Relaxed structures: amorphous SiO2/HfO2 with an oxide layer of 75% Be and 25% La

Each slab has the added oxide between SiO2 below and HfO2 above. Learned potentials melted, quenched and relaxed it. DFT then relaxed only its middle, for up to 12 steps.

A slab (Be6Hf24La2O105Si24), relaxed in r2SCAN:
161
Lattice="10.5 0 0 0 10.5 0 0 0 28" pbc="T T F"
O 4.413 2.258 5.301
O 3.94 5.146 5.351
O 2.058 3.404 5.49
O 4.41 7.723 5.605
O 5.436 10.142 5.692
O 2.868 0.084 5.761
Si 3.628 3.621 5.835
O 1.858 6.798 5.76
O 9.622 7.086 5.809
Si 4.308 0.776 6.049
O 0.536 1.276 5.998
O 7.02 7.79 5.967
Si 3.434 6.524 6.087
O 0.703 9.109 6.179
O 10.113 3.799 6.33
Si 5.616 8.594 6.256
Si 0.883 2.815 6.419
O 7.891 5.193 6.439
Si 0.564 7.515 6.437
Si 1.424 10.497 6.498
Si 8.194 6.815 6.56
Si 8.693 3.921 7.104
O 8.135 2.381 7.151
O 3.928 3.719 7.424
O 4.317 1.161 7.641
O 3.536 6.479 7.697
O 1.507 2.741 7.935
O 5.439 8.671 7.873
O 0.491 7.145 8.033
O 1.609 0.13 8.12
O 8.406 7.182 8.141
O 6.822 0.281 8.169
Si 7.302 1.797 8.435
Si 4.563 2.6 8.378
O 6.127 2.892 8.476
O 8.848 4.271 8.664
Si 1.221 1.483 8.922
Si 6.03 9.64 9.023
Si 9.74 7.282 9.079
Si 3.595 6.273 9.319
O 10.265 1.575 9.477
O 3.893 2.523 9.795
O 4.949 5.454 9.756
O 7.779 1.907 9.943
O 9.664 8.672 9.919
O 4.81 10.428 9.919
O 2.303 5.48 10.006
O 3.646 7.735 10.039
O 7.103 9.157 10.118
Si 8.894 4.657 10.214
O 9.728 6.052 10.166
O 2.164 0.914 10.317
Si 3.848 1.075 10.533
Si 9.193 1.781 10.669
O 7.4 4.832 10.713
Si 8.526 9.296 10.963
O 9.456 3.358 11.139
Si 5.883 5.237 11.091
O 9.054 0.33 11.361
Si 2.13 5.314 11.648
Si 3.364 8.004 11.646
Be 1.651 10.45 11.565
O 2.083 8.997 11.786
O 5.36 3.908 11.9
O 2.684 3.822 12.047
O 6.022 6.49 12.018
O 4.113 1.527 12.052
O 3.043 6.506 12.254
O 8.366 8.546 12.318
O 0.684 5.417 12.359
Si 4.093 3.123 12.516
O 4.563 8.619 12.488
O 1.155 0.563 12.798
Be 5.717 7.713 12.815
Be 7.996 7.548 13.376
O 8.929 6.316 13.484
Si 0.046 6.158 13.719
O 9.824 2.395 13.953
La 8.401 3.905 13.987
O 0.84 7.494 14.023
O 4.037 3.109 14.105
O 6.593 7.857 14.131
Hf 1.333 9.448 14.051
La 1.379 2.267 14.534
O 0.04 5.005 14.88
O 2.853 10.368 14.896
O 10.284 10.123 14.981
O 6.365 4.203 15.125
Be 5.027 3.483 15.206
Be 5.676 8.29 15.193
O 4.702 8.543 16.251
O 4.488 3.322 16.625
O 8.611 3.675 16.577
O 1.373 1.148 16.709
O 1.573 3.727 16.689
O 8.463 6.232 16.765
O 1.532 9.042 16.773
O 4.998 5.95 16.877
O 1.579 6.209 16.907
Hf 3.37 10.128 16.851
Hf 10.302 10.319 16.943
O 5.265 0.561 16.994
O 8.331 0.6 17.013
Hf 6.852 4.912 16.98
Hf 10.308 4.97 17.028
Hf 3.211 4.885 17.312
Be 6.79 10.478 17.597
O 6.839 8.819 17.943
O 10.004 8.716 18.149
Hf 8.486 2.253 18.226
Hf 5.021 7.573 18.174
Hf 4.968 2.15 18.27
Hf 1.484 2.381 18.32
O 6.691 3.428 18.286
Hf 8.412 7.531 18.339
Hf 1.507 7.664 18.253
O 3.376 8.742 18.422
O 10.235 3.509 18.46
O 3.199 0.97 18.605
O 10.278 1.01 18.74
O 10.229 6.246 18.724
O 6.732 6.266 18.747
O 6.756 0.993 18.848
O 3.208 3.536 18.75
O 3.276 6.288 18.79
O 1.487 2.156 20.407
O 4.988 2.154 20.405
O 8.489 2.154 20.405
O 1.487 7.407 20.414
O 4.987 7.405 20.409
O 8.492 7.404 20.412
O 1.49 4.881 20.607
O 4.988 4.88 20.605
O 8.491 4.879 20.605
O 1.49 10.129 20.604
O 4.99 10.128 20.602
O 8.494 10.127 20.604
Hf 3.24 0.744 20.89
Hf 6.742 0.742 20.889
Hf 10.241 0.744 20.891
Hf 3.239 5.995 20.897
Hf 6.741 5.993 20.896
Hf 10.24 5.995 20.899
Hf 1.489 3.407 21.993
Hf 4.989 3.405 21.991
Hf 8.49 3.405 21.991
Hf 1.49 8.66 21.997
Hf 4.99 8.658 21.993
Hf 8.492 8.657 21.995
O 3.242 2.113 22.36
O 6.74 2.113 22.359
O 10.237 2.112 22.364
O 3.238 4.553 22.42
O 6.74 4.553 22.419
O 10.24 4.552 22.421
O 3.245 7.364 22.369
O 6.737 7.365 22.364
O 10.238 7.362 22.373
O 3.239 9.806 22.417
O 6.742 9.806 22.416
O 10.242 9.804 22.42

A slab (Be6Hf24La2O105Si24), relaxed in r2SCAN:
161
Lattice="10.5 0 0 0 10.5 0 0 0 28" pbc="T T F"
O 0.461 9.756 5.111
O 0.655 1.933 5.217
O 9.621 7.134 5.306
O 3.019 0.403 5.544
O 9.746 4.379 5.61
Si 1.363 0.512 5.72
Si 9.87 8.713 5.805
O 8.379 9.39 5.795
Si 10.28 2.947 6.201
O 5.738 10.232 6.224
Si 9.252 5.818 6.254
Si 4.124 10.233 6.601
O 8.962 2.128 6.739
O 7.651 5.815 6.66
O 4.944 6.432 6.738
O 3.642 8.702 6.662
Si 7.14 9.61 6.852
O 2.16 6.698 7.201
O 1.25 0.537 7.337
O 0.056 8.493 7.258
Si 3.674 7.267 7.373
O 0.745 3.134 7.517
Si 6.43 6.566 7.452
O 6.796 8.162 7.515
O 10.139 5.967 7.611
Si 0.728 7.141 7.853
O 7.773 0.113 7.965
O 4.055 0.388 8.095
Si 8.644 1.46 8.191
Si 0.999 1.764 8.374
O 10.063 1.317 9.011
O 6.143 5.999 8.974
O 3.961 7.389 8.968
O 7.774 2.373 9.214
O 2.247 1.912 9.351
O 0.94 7.372 9.412
Si 3.615 1.038 9.505
Si 4.87 6.435 9.913
O 4.734 2.033 10.119
O 3.779 5.333 10.417
O 3.318 10.4 10.577
Si 8.083 2.455 10.804
O 9.389 3.416 11.006
O 5.6 7.01 11.245
O 9.902 9.253 11.157
Hf 0.63 7.733 11.31
O 1.579 4.008 11.395
O 7.292 9.085 11.437
O 8.406 0.996 11.456
O 6.719 2.997 11.519
O 10.268 5.916 11.496
Si 5.185 2.432 11.626
O 2.543 8.206 11.593
Si 0.001 4.373 11.675
Si 3.041 4.707 11.709
Si 8.623 9.929 11.829
Si 3.333 9.555 11.944
O 4.153 3.609 12.212
Si 6.113 8.254 12.152
O 4.856 9.194 12.392
O 5.012 1.269 12.688
O 2.776 5.733 12.949
O 7.893 5.292 13.103
O 2.725 10.31 13.237
O 10.269 3.942 13.344
O 0.786 7.611 13.448
Be 6.606 6.004 13.462
O 8.794 9.83 13.467
O 6.655 7.628 13.578
O 0.249 1.206 13.656
Be 0.717 2.642 13.804
Si 2.123 6.901 13.966
Be 9.493 0.57 14.105
Be 5.334 0.75 14.078
Be 1.796 0.855 14.107
Si 8.926 4.659 14.098
O 2.15 2.519 14.236
O 5.43 5.513 14.265
O 3.337 7.887 14.519
O 6.183 1.908 14.74
Be 3.247 9.708 14.697
La 4.083 3.544 14.852
O 9.534 5.831 15.045
O 8.255 3.582 15.085
O 1.696 5.943 15.246
O 4.747 10.249 15.154
O 8.686 1.027 15.341
La 8.577 8.248 15.302
Si 7.572 2.184 15.452
O 2.059 10.496 15.479
Hf 4.949 6.943 15.616
Si 0.327 5.8 16.108
O 4.243 5.278 16.467
O 6.726 7.301 16.594
O 4.254 2.19 16.772
O 7.182 9.864 16.81
O 0.365 4.445 16.909
O 10.431 7.146 16.895
O 10.199 9.669 16.91
Hf 5.337 0.376 17.121
O 7.195 2.093 17.053
O 3.787 7.58 17.219
Hf 1.446 0.294 17.323
O 10.473 1.75 17.346
Hf 8.749 0.476 17.567
O 3.467 10.49 17.783
Hf 3.753 5.672 18.375
O 2.399 4.138 18.545
Hf 0.263 3.319 18.557
Hf 6.987 8.078 18.591
Hf 10.306 8.169 18.643
Hf 3.712 2.569 18.659
O 8.863 4.043 18.709
O 5.456 9.4 18.655
Hf 7.116 3.2 18.833
O 5.185 4.123 18.766
Hf 3.48 8.686 18.811
O 1.506 9.344 18.753
O 8.666 9.36 18.844
O 5.487 1.549 19.093
O 1.843 1.678 19.051
O 8.558 1.555 19.213
O 2.163 6.842 19.154
O 5.318 6.836 19.194
O 8.749 6.908 19.153
O 0.101 2.791 20.797
O 3.599 2.792 20.794
O 7.1 2.793 20.795
O 0.104 8.044 20.791
O 3.602 8.043 20.792
O 7.104 8.044 20.791
O 0.101 0.264 20.991
O 3.601 0.266 20.987
O 7.103 0.268 20.989
O 0.098 5.516 20.991
O 3.602 5.516 20.99
O 7.099 5.516 20.989
Hf 1.85 1.38 21.279
Hf 5.352 1.38 21.276
Hf 8.853 1.381 21.28
Hf 1.85 6.63 21.275
Hf 5.351 6.631 21.276
Hf 8.849 6.63 21.277
Hf 0.1 4.043 22.381
Hf 3.6 4.043 22.379
Hf 7.098 4.043 22.379
Hf 0.101 9.291 22.378
Hf 3.601 9.294 22.377
Hf 7.102 9.294 22.377
O 5.35 2.747 22.749
O 1.85 7.998 22.746
O 5.353 7.999 22.747
O 8.851 7.998 22.748
O 1.851 2.748 22.752
O 8.852 2.749 22.752
O 1.85 5.189 22.802
O 5.35 5.189 22.804
O 8.847 5.189 22.805
O 1.851 10.439 22.804
O 5.35 10.44 22.801
O 8.85 10.44 22.806

A slab (Be6Hf24La2O105Si24), relaxed in r2SCAN:
161
Lattice="10.5 0 0 0 10.5 0 0 0 28" pbc="T T F"
O 3.448 8.718 5.116
O 6.03 9.548 5.246
O 0.634 7.739 5.271
O 8.596 8.468 5.605
O 4.009 0.845 5.713
Si 2.166 7.961 5.842
Si 4.506 9.771 5.828
O 7.993 0.663 5.878
O 9.42 3.087 5.996
Si 7.485 9.611 6.019
O 9.349 5.873 6.088
O 2.666 6.396 6.068
O 3.148 3.468 6.18
Si 9.773 7.464 6.161
O 10.472 0.589 6.262
Si 9.185 1.55 6.556
Si 3.411 1.947 6.775
Si 9.834 4.478 6.801
Si 2.521 4.906 6.777
O 0.948 4.583 6.95
O 1.863 9.152 6.957
Si 1.078 0.036 7.318
O 2.069 1.305 7.433
O 4.611 9.432 7.425
O 7.209 9.273 7.582
O 10.144 7.732 7.737
O 4.399 2.02 8.073
O 3.348 5.159 8.134
O 8.902 1.745 8.156
O 9.188 4.302 8.29
Si 5.838 8.989 8.38
O 0.243 10.16 8.658
O 5.655 7.423 8.768
Si 10.472 8.591 9.104
Si 9.261 2.97 9.203
O 6.348 4.736 9.255
Si 4.271 2.129 9.676
Si 3.227 5.009 9.732
Si 5.904 6.218 9.795
O 5.649 9.765 9.786
O 1.33 8.162 9.873
O 1.693 5.366 10.019
O 0.138 3.232 10.072
O 9.243 8.297 10.147
O 5.782 2.268 10.173
O 3.417 3.434 10.17
O 8.16 3.025 10.345
Si 6.668 3.588 10.393
O 4.391 5.936 10.429
O 3.678 0.857 10.488
O 9.646 5.732 10.649
O 7.149 6.747 10.68
Si 0.409 4.717 10.76
Si 8.707 7.016 11.016
Si 4.595 10.07 10.995
O 3.501 8.883 11.26
Si 1.905 8.457 11.379
O 6.356 4.214 11.815
O 2.075 7.059 12.17
O 1.023 9.546 12.153
O 0.839 4.58 12.315
O 5.38 10.263 12.364
O 8.793 7.272 12.622
O 9.482 0.791 12.709
Be 1.34 5.963 12.961
Be 10.354 10.044 12.989
La 2.2 2.684 13.25
O 3.684 4.618 13.251
Hf 5.398 3.708 13.447
O 6.34 6.59 13.373
La 4.161 7.085 13.617
O 4.424 1.96 13.683
O 7.297 2.387 13.814
Si 8.518 1.242 13.896
Si 7.856 6.739 13.88
Hf 5.527 0.298 14.33
O 1.256 6.263 14.414
O 7.608 10.457 14.405
O 8.686 5.423 14.542
O 10.091 9.482 14.542
O 1.32 0.901 14.87
O 4.728 9.093 14.88
O 6.11 4.608 15.017
O 9.372 1.996 15.087
O 1.193 3.522 15.107
O 7.854 7.868 15.072
Be 8.569 9.336 15.171
Hf 7.98 3.65 15.417
Si 0.903 9.921 15.448
O 2.087 8.829 15.452
Be 0.537 2.134 15.625
Hf 0.211 5.346 15.73
O 5.296 0.92 16.256
O 4.848 6.899 16.384
O 3.726 3.761 16.492
Be 2.194 3.667 16.58
O 9.496 3.857 16.715
O 8.35 9.543 16.747
O 6.709 3.233 16.843
Hf 3.577 8.521 16.767
Hf 5.241 4.836 16.957
Hf 6.886 8.038 16.98
O 0.472 10.141 17.03
O 1.672 5.119 17.086
O 1.148 2.273 17.202
O 7.174 6.07 17.344
O 10.002 6.494 17.286
O 3.133 0.084 17.646
Si 4.761 0.382 17.676
O 5.32 9.277 17.701
Be 1.454 0.765 17.849
O 2.809 7.499 18.202
O 8.46 1.413 18.447
Hf 9.41 9.799 18.444
Hf 10.01 2.835 18.483
Hf 1.237 6.434 18.587
Hf 6.825 2.699 18.727
O 7.937 8.098 18.71
Hf 8.607 6.094 18.762
O 5.383 1.17 18.948
O 5.471 4.311 18.929
O 8.279 4.103 19
O 0.312 0.903 19.098
O 0.039 8.061 19.136
O 0.165 4.695 19.181
O 1.563 2.774 20.756
O 6.813 2.764 20.757
O 1.565 6.263 20.751
O 6.814 6.266 20.754
O 1.565 9.766 20.755
O 6.815 9.76 20.756
O 4.288 2.764 20.95
O 9.536 2.769 20.947
O 4.29 6.264 20.947
O 9.539 6.266 20.944
O 4.289 9.763 20.947
O 9.541 9.769 20.949
Hf 0.153 1.019 21.239
Hf 5.404 1.013 21.24
Hf 0.156 4.518 21.237
Hf 5.404 4.515 21.239
Hf 0.156 8.015 21.235
Hf 5.407 8.013 21.24
Hf 2.819 2.765 22.338
Hf 8.07 2.766 22.34
Hf 2.82 6.263 22.335
Hf 8.073 6.264 22.337
Hf 2.821 9.762 22.337
Hf 8.071 9.764 22.338
O 1.527 1.021 22.709
O 6.776 1.014 22.71
O 1.528 4.521 22.712
O 6.779 4.518 22.71
O 1.529 8.015 22.706
O 6.779 8.015 22.713
O 3.967 1.012 22.762
O 9.217 1.017 22.765
O 3.969 4.514 22.763
O 9.22 4.516 22.763
O 3.969 8.013 22.763
O 9.221 8.014 22.759

A slab (Be6Hf24La2O105Si24), relaxed in r2SCAN:
161
Lattice="10.5 0 0 0 10.5 0 0 0 28" pbc="T T F"
O 6.463 9.793 5.33
O 0.962 0.732 5.383
O 8.982 10.395 5.391
O 3.79 0.089 5.612
O 9.45 2.54 5.632
O 8.366 7.775 5.568
O 7.145 3.904 5.711
O 9.337 5.275 5.941
Si 7.912 9.303 5.909
Si 9.97 1.032 5.991
O 4.889 5.607 6.014
O 4.597 8.189 6.058
Si 2.286 0.317 6.248
Si 5.062 9.721 6.168
O 4.737 3.018 6.254
Si 8.681 3.822 6.279
Si 5.747 4.28 6.446
Si 9.066 6.73 6.623
Si 4.341 6.861 6.919
O 0.046 7.358 6.953
O 1.889 9.407 6.959
O 2.49 1.681 7.121
O 2.732 6.909 7.264
Si 3.699 2.698 7.444
Si 1.471 7.931 7.517
O 7.829 9.237 7.543
O 9.979 0.842 7.607
O 5.452 10.163 7.707
O 8.748 3.639 7.899
O 8.011 6.479 7.882
O 3.157 4.156 7.984
O 6.177 4.528 7.997
O 5.326 6.929 8.229
O 0.675 4.201 8.623
Si 6.609 5.971 8.603
Si 6.807 9.943 8.597
O 4.516 2.015 8.663
O 7.661 0.792 8.993
Si 9.291 0.825 9.073
O 1.206 7.947 9.12
Si 9.729 3.764 9.153
Si 2.177 4.37 9.282
O 9.793 2.244 9.822
O 6.513 9.086 9.947
O 9.877 10.162 10.005
Si 3.838 1.959 10.122
O 2.225 5.782 10.121
O 2.682 3.128 10.22
O 6.794 5.879 10.161
O 3.229 0.524 10.449
O 9.244 4.637 10.36
Si 1.468 7.207 10.537
O 5.082 2.35 11.102
Be 9.471 5.695 11.345
Be 10.09 2.333 11.519
O 0.132 6.733 11.451
O 2.089 8.369 11.483
Si 5.914 8.974 11.485
O 4.342 9.107 11.506
Si 10.147 10.332 11.638
Si 6.68 5.948 11.74
Si 2.876 9.906 11.665
O 1.254 0.213 11.828
O 9.37 1.153 12.121
O 6.174 7.437 12.135
O 0.739 2.987 12.208
O 5.815 4.687 12.277
O 8.22 5.87 12.338
Si 5.147 3.197 12.445
O 9.725 9.033 12.412
O 6.621 10.097 12.401
Be 10.128 7.659 12.694
O 3.658 3.32 13.118
O 3.205 0.17 13.166
Hf 1.792 1.813 13.331
O 5.902 2.397 13.683
Be 8.344 6.337 13.83
O 9.642 7.06 14.061
Hf 6.571 0.389 14.2
O 0.777 0.294 14.494
O 5.699 9.05 14.706
O 8.441 0.566 14.816
O 10.35 2.552 14.821
O 7.196 6.024 14.801
O 1.078 4.905 14.899
O 4.151 5.511 14.88
Hf 4.361 3.383 15.106
Si 9.971 0.961 15.191
O 2.753 2.14 15.205
Hf 5.552 7.212 15.297
Be 10.046 7.427 15.465
Si 0.007 3.957 15.627
La 3.014 10.129 15.582
Be 7.418 4.785 15.746
O 5.448 0.91 15.885
O 1.013 7.445 15.947
O 8.951 4.41 16.035
O 6.117 3.991 16.135
Hf 2.469 5.858 16.057
O 3.72 7.643 16.209
O 10.133 0.762 16.783
O 9.188 7.7 16.756
O 3.591 4.122 16.952
O 6.25 7.441 17.122
O 0.568 3.899 17.159
O 3.465 0.799 17.469
Hf 5.546 0.71 17.881
Hf 0.604 7.756 17.941
O 7.29 1.916 17.972
O 2.163 6.365 18.007
O 2.141 8.961 18.027
O 7.309 9.805 18.008
Hf 5.575 4.303 18.078
O 7.412 5.144 18.111
La 2.317 2.477 18.222
Hf 9.208 4.289 18.242
Hf 7.872 7.906 18.191
Hf 8.824 0.703 18.288
Hf 3.77 7.779 18.292
O 4.862 2.518 18.787
O 4.755 5.961 18.811
O 9.974 6.052 18.782
O 9.797 9.26 18.796
O 4.843 9.421 18.784
O 9.899 2.437 18.868
O 3.376 0.697 20.433
O 8.629 0.703 20.419
O 3.377 4.186 20.44
O 8.629 4.199 20.419
O 3.379 7.685 20.432
O 8.631 7.696 20.416
O 0.654 0.699 20.628
O 5.899 0.699 20.616
O 0.654 4.197 20.631
O 5.901 4.197 20.622
O 0.657 7.699 20.623
O 5.903 7.695 20.613
Hf 4.782 2.447 20.918
Hf 10.038 2.449 20.91
Hf 4.784 5.945 20.917
Hf 10.04 5.949 20.907
Hf 4.786 9.445 20.91
Hf 10.041 9.448 20.908
Hf 2.122 0.695 22.019
Hf 7.37 0.699 22.001
Hf 2.12 4.194 22.024
Hf 7.373 4.199 22.004
Hf 2.121 7.694 22.017
Hf 7.372 7.698 21.999
O 0.969 2.446 22.448
O 3.413 2.439 22.397
O 6.221 2.448 22.438
O 8.66 2.452 22.376
O 0.969 5.949 22.444
O 3.412 5.943 22.392
O 6.222 5.952 22.438
O 8.661 5.952 22.371
O 0.97 9.446 22.445
O 3.413 9.44 22.38
O 6.221 9.448 22.431
O 8.66 9.449 22.369

A slab (Be6Hf24La2O105Si24), relaxed in r2SCAN:
161
Lattice="10.5 0 0 0 10.5 0 0 0 28" pbc="T T F"
O 3.967 4.629 5.184
O 3.258 1.998 5.42
O 1.226 3.705 5.476
O 4.621 7.228 5.517
Si 2.859 3.557 5.779
O 6.643 5.344 5.847
Si 5.016 5.669 5.931
O 9.648 1.973 6.248
O 9.304 4.615 6.227
O 6.356 9.007 6.182
O 3.869 9.921 6.236
O 8.404 7.239 6.285
O 8.76 9.915 6.409
Si 10.417 3.417 6.458
Si 4.815 8.59 6.451
Si 8.084 5.656 6.612
Si 3.644 0.997 6.666
Si 7.81 8.662 6.814
Si 8.967 0.831 7.197
O 5.014 1.647 7.255
O 2.965 3.715 7.391
O 4.716 5.544 7.509
O 2.458 1.23 7.808
O 7.546 1.38 7.755
O 0.539 3.223 7.977
O 4.599 8.04 7.981
O 8.011 5.58 8.241
O 2.336 6.853 8.165
Si 2.073 2.758 8.343
Si 6.07 1.26 8.402
Si 3.93 6.607 8.407
O 7.625 8.585 8.447
O 9.85 0.458 8.491
O 5.637 10.237 8.77
O 10.43 6.488 8.965
O 0.984 8.976 9.056
Si 1.287 7.421 9.261
O 6.103 2.371 9.538
Si 9.048 5.82 9.464
Si 6.288 8.985 9.535
Si 0.258 10.323 9.628
O 2.642 3.245 9.825
O 4 5.709 9.838
O 1.232 0.95 10.189
O 9.353 4.449 10.315
O 4.878 8.401 10.374
O 8.332 6.81 10.509
O 2.202 7.455 10.649
Si 3.478 4.431 10.742
O 9.674 9.831 10.732
O 7.098 9.482 10.849
Si 6.074 2.636 11.11
O 4.769 3.54 11.337
Si 3.48 8.279 11.316
O 7.387 3.376 11.682
O 5.967 1.149 11.777
Si 8.846 4.061 11.803
La 2.157 1.815 12.02
O 2.583 4.581 12.046
Si 8.289 6.918 12.12
O 2.893 9.58 12.054
Si 6.738 10.296 12.194
Si 9.641 9.624 12.314
O 6.727 7.076 12.396
O 9.869 3.133 12.644
O 4.105 7.368 12.578
O 9.279 8.071 12.616
O 8.721 5.441 12.704
O 0.479 10.179 12.931
O 8.248 10.455 12.924
Si 5.557 7.765 13.234
O 5.852 9.383 13.212
Be 1.842 9.379 13.35
O 3.795 1.698 13.811
O 6.691 1.812 14.184
O 1.297 2.556 14.208
O 1.636 7.911 14.158
Be 5.157 2.111 14.298
Si 10.325 3.209 14.261
Be 8.828 5.46 14.727
La 3.007 6.146 14.653
O 5.47 7.063 14.671
O 2.193 10.209 14.719
Be 6.764 3.329 14.755
O 10.261 4.71 14.84
O 5.248 3.513 15.044
O 8.305 6.924 14.992
Hf 8.093 0.609 15.128
O 9.355 2.193 15.105
O 7.8 4.313 15.232
Hf 2.629 1.504 15.408
Be 6.831 6.874 15.426
O 9.703 9.737 15.583
Hf 1.257 8.871 15.934
O 7.186 9.872 16.402
O 4.319 1.288 16.53
O 2.755 7.599 16.558
O 7.304 1.827 16.722
O 2.666 3.138 16.687
O 10.452 7.504 16.823
Hf 8.603 8.411 16.832
O 4.065 5.307 16.882
O 6.874 7.247 16.901
Hf 4.773 3.44 17.003
Hf 8.584 3.426 17.013
O 1.679 0.085 17.338
O 0.051 2.796 17.295
O 6.543 4.275 17.707
Be 1.547 3.437 17.757
O 8.941 5.095 18.026
O 1.581 5.015 18.194
Hf 3.279 6.523 18.238
O 8.981 10.144 18.222
Hf 7.133 0.557 18.306
Hf 3.721 0.737 18.408
Hf 0.048 1.108 18.394
Hf 6.951 6.082 18.449
Hf 0.052 6.287 18.437
O 5.317 10.184 18.601
O 8.632 2.144 18.848
O 4.932 2.338 18.807
O 8.634 7.47 18.821
O 1.768 2.174 18.939
O 5.138 7.041 18.898
O 1.629 7.554 18.95
O 3.429 1.003 20.519
O 6.926 1.005 20.517
O 10.424 1.003 20.514
O 3.428 6.253 20.517
O 6.922 6.254 20.519
O 10.427 6.252 20.514
O 3.43 3.53 20.71
O 6.923 3.531 20.711
O 10.428 3.528 20.709
O 3.429 8.78 20.71
O 6.925 8.782 20.709
O 10.427 8.78 20.709
Hf 1.679 2.414 20.997
Hf 5.176 2.413 21.001
Hf 8.676 2.415 20.999
Hf 1.677 7.666 20.996
Hf 5.177 7.663 21
Hf 8.676 7.666 20.998
Hf 3.429 5 22.101
Hf 6.926 4.999 22.103
Hf 10.428 5 22.098
Hf 3.429 10.249 22.101
Hf 6.928 10.251 22.101
Hf 10.428 10.253 22.099
O 1.673 1.046 22.471
O 5.181 1.044 22.477
O 8.679 1.044 22.474
O 5.175 3.85 22.532
O 1.68 3.852 22.524
O 8.676 3.85 22.525
O 1.674 6.294 22.468
O 5.177 6.293 22.475
O 8.679 6.291 22.468
O 1.679 9.104 22.522
O 5.178 9.101 22.528
O 8.676 9.102 22.524

A slab (Be6Hf24La2O105Si24), relaxed in r2SCAN:
161
Lattice="10.5 0 0 0 10.5 0 0 0 29" pbc="T T F"
O 2.502 4.258 5.479
O 5.231 5.897 5.702
O 10.445 3.09 5.898
Si 3.899 4.96 6.129
O 7.493 2.953 6.323
O 7.966 6.501 6.358
Si 1.437 3.488 6.492
O 4.702 3.563 6.457
Si 9.06 3.06 6.838
Si 6.396 6.218 6.846
O 0.376 6.528 6.871
O 3.147 6.063 7.102
O 2.119 2.193 7.157
Si 6.14 3.351 7.206
Si 9.309 6.097 7.241
O 9.16 4.525 7.483
O 5.918 7.503 7.701
O 6.425 4.864 7.783
Si 1.668 5.991 7.792
O 9.197 1.808 7.872
O 1.319 4.409 7.852
O 5.834 2.175 8.275
O 5.696 10.062 8.44
O 3.481 0.656 8.521
Si 2.323 1.757 8.709
O 9.209 6.753 8.689
Si 5.029 0.92 8.94
Si 6.169 8.598 8.861
O 7.749 8.847 9.052
O 0.892 1.212 9.231
O 1.892 6.64 9.272
Si 9.854 1.72 9.354
O 2.931 2.832 9.787
Si 8.895 7.912 9.782
O 9.701 3.179 10.165
O 5.444 7.974 10.198
O 10.123 8.944 10.151
O 4.941 1.312 10.538
O 9.192 0.94 10.656
Si 1.9 6.792 10.867
Si 3.893 2.466 11.059
O 8.582 7.056 11.096
O 3.433 6.442 11.316
O 1.843 8.339 11.331
O 0.654 6.031 11.485
Si 4.804 7.294 11.524
Si 0.522 9.238 11.475
Si 9.476 2.316 11.552
O 4.743 3.736 11.574
Be 9.635 6.076 11.574
O 1.196 0.181 11.693
O 2.968 1.995 12.303
O 5.701 6.132 12.251
O 0.291 2.427 12.454
O 8.19 2.574 12.504
O 4.601 8.52 12.575
Si 1.515 1.375 12.714
O 9.209 5.028 12.709
Si 5.226 4.678 12.803
O 10.171 8.947 12.836
Be 7.996 4.102 12.918
O 5.857 0.246 13.451
O 6.571 4.009 13.466
Si 4.966 9.446 13.82
O 4.151 4.66 14.028
Hf 7.051 1.672 14.095
O 1.175 4.797 14.095
Si 10.151 5.275 14.072
O 1.497 1.062 14.272
O 10.047 6.846 14.45
Si 10.197 8.446 14.369
Be 2.63 4.634 14.488
O 3.623 9.951 14.608
O 5.853 8.499 14.891
O 1.144 8.798 15.043
O 8.794 1.691 15.107
O 9.186 4.481 15.117
O 8.922 9.141 15.135
O 6.267 2.596 15.632
Si 2.576 9.22 15.648
Be 7.368 8.975 15.705
Be 8.951 0.19 15.829
O 7.159 0.068 15.873
O 2.806 4.22 15.978
O 3.424 7.868 15.998
La 1.611 2.01 16.244
Hf 4.919 4.234 16.313
Hf 8.456 3.261 16.447
O 5.087 6.258 16.39
Si 5.205 7.897 16.355
O 10.061 0.226 16.917
O 6.89 8.035 17.025
O 4.309 2.267 17.139
O 2.338 10.048 17.07
O 7.016 4.561 17.244
O 4.929 9.438 17.169
Hf 5.895 0.863 17.27
O 10.193 3.154 17.376
La 2.416 6.119 17.51
O 7.373 2.152 17.971
O 0.592 8.05 18.144
O 4.132 4.534 18.159
O 1.549 1.562 18.584
Hf 0.387 10.175 18.579
O 7.15 10.299 18.746
Hf 3.679 9.602 18.85
O 0.592 5.314 18.894
O 3.565 7.553 18.852
O 8.456 6.484 19.045
O 4.689 0.87 19.106
Hf 7.232 8.229 19.074
Hf 3.925 2.817 19.215
Hf 7.102 4.929 19.169
Hf 0.326 3.088 19.299
O 5.936 6.486 19.53
Hf 10.309 7.003 19.531
O 9.695 1.135 19.551
Hf 7.815 1.408 19.715
O 9.163 8.894 19.831
O 5.742 3.541 19.934
O 2.204 3.637 19.945
O 8.827 3.689 19.878
Be 4.654 7.34 19.931
O 5.411 8.84 19.943
O 1.991 9.574 19.896
O 0.36 2.434 21.533
O 3.857 2.434 21.533
O 7.359 2.437 21.532
O 0.361 7.685 21.535
O 3.858 7.685 21.536
O 7.362 7.686 21.535
O 0.365 4.962 21.729
O 3.864 4.961 21.729
O 7.365 4.963 21.727
O 0.364 10.21 21.729
O 3.863 10.21 21.729
O 7.364 10.212 21.726
Hf 2.114 3.846 22.019
Hf 5.614 3.848 22.016
Hf 9.114 3.848 22.017
Hf 2.113 9.097 22.02
Hf 5.613 9.098 22.018
Hf 9.113 9.098 22.019
Hf 0.364 1.183 23.117
Hf 3.864 1.183 23.117
Hf 7.364 1.184 23.115
Hf 0.366 6.433 23.119
Hf 3.866 6.431 23.119
Hf 7.365 6.433 23.118
O 2.114 0.035 23.543
O 5.615 0.036 23.542
O 9.114 0.036 23.542
O 2.11 2.476 23.492
O 5.611 2.478 23.488
O 9.111 2.478 23.488
O 2.116 5.285 23.544
O 5.616 5.286 23.543
O 9.115 5.286 23.542
O 2.111 7.726 23.494
O 5.611 7.727 23.491
O 9.114 7.727 23.492
